Relaxed point defects in Sm5Th3Sb8 (R-3m)

Each is one defect in a periodic cell, named by the atoms that it adds and removes. Nearby atoms may have rearranged, and its site needn't be the most stable one. Unless it was free, the lattice is the bulk crystal's, which may come from another functional.

One Th vacancy (Sb32Sm20Th11), relaxed in r2SCAN+rVV10:
63
Lattice="0 10.3075 7.2743 8.9265 -5.1537 7.2743 8.9265 5.1537 -7.2743" pbc="T T T"
Sb 6.697 3.871 -5.448
Sb 8.923 7.718 -5.437
Sm 8.927 2.577 -3.637
Sm 6.694 6.436 -3.636
Sb 8.922 5.155 -1.833
Sm 0.047 0 0
Sm 8.879 0 0
Th 13.39 0 0
Th 2.262 3.798 -0.004
Th 6.665 3.798 -0.004
Th 11.157 3.861 -0.001
Sm 4.463 7.723 0.001
Th 8.927 7.731 0
Th 6.697 11.6 0.001
Sb 2.238 -1.274 1.819
Sb 6.689 -1.274 1.819
Sb 11.156 -1.283 1.826
Sb 4.463 2.551 1.828
Sb 8.93 2.565 1.838
Sb 13.39 2.577 1.849
Sb 2.234 6.44 1.821
Sb 6.693 6.44 1.821
Sb 11.167 6.447 1.833
Sb 15.612 6.447 1.833
Sb 4.463 10.295 1.826
Sb 8.931 10.306 1.833
Sb 13.39 10.302 1.834
Sm 8.927 -2.577 3.637
Sm 4.463 -2.543 3.599
Sm 2.25 1.272 3.607
Sm 6.677 1.272 3.607
Sm 11.159 1.282 3.639
Sm 0.005 5.154 3.637
Sm 4.463 5.154 3.637
Sm 8.922 5.154 3.637
Sm 13.39 5.154 3.637
Sm 11.159 9.025 3.636
Sm 2.25 9.035 3.668
Sm 6.677 9.035 3.668
Sm 4.463 12.85 3.676
Sb 4.463 0.013 5.448
Sb 8.931 0.001 5.441
Sb 13.39 0.006 5.44
Sb 11.167 3.86 5.442
Sb 15.612 3.86 5.442
Sb 8.93 7.743 5.437
Sb 13.39 7.73 5.426
Sb 4.463 7.756 5.446
Sb 11.156 11.591 5.448
Sb 2.234 3.867 5.454
Sb 6.693 3.867 5.454
Sb 2.238 11.582 5.456
Sb 6.689 11.582 5.456
Th 6.697 -1.292 7.273
Sm 4.463 2.585 7.273
Th 8.927 2.577 7.274
Th 11.157 6.446 7.275
Th 2.262 6.51 7.278
Th 6.665 6.51 7.278
Sb 8.922 5.152 9.107
Sm 6.694 3.871 10.91
Sb 8.923 2.589 12.711
Sb 6.697 6.437 12.722
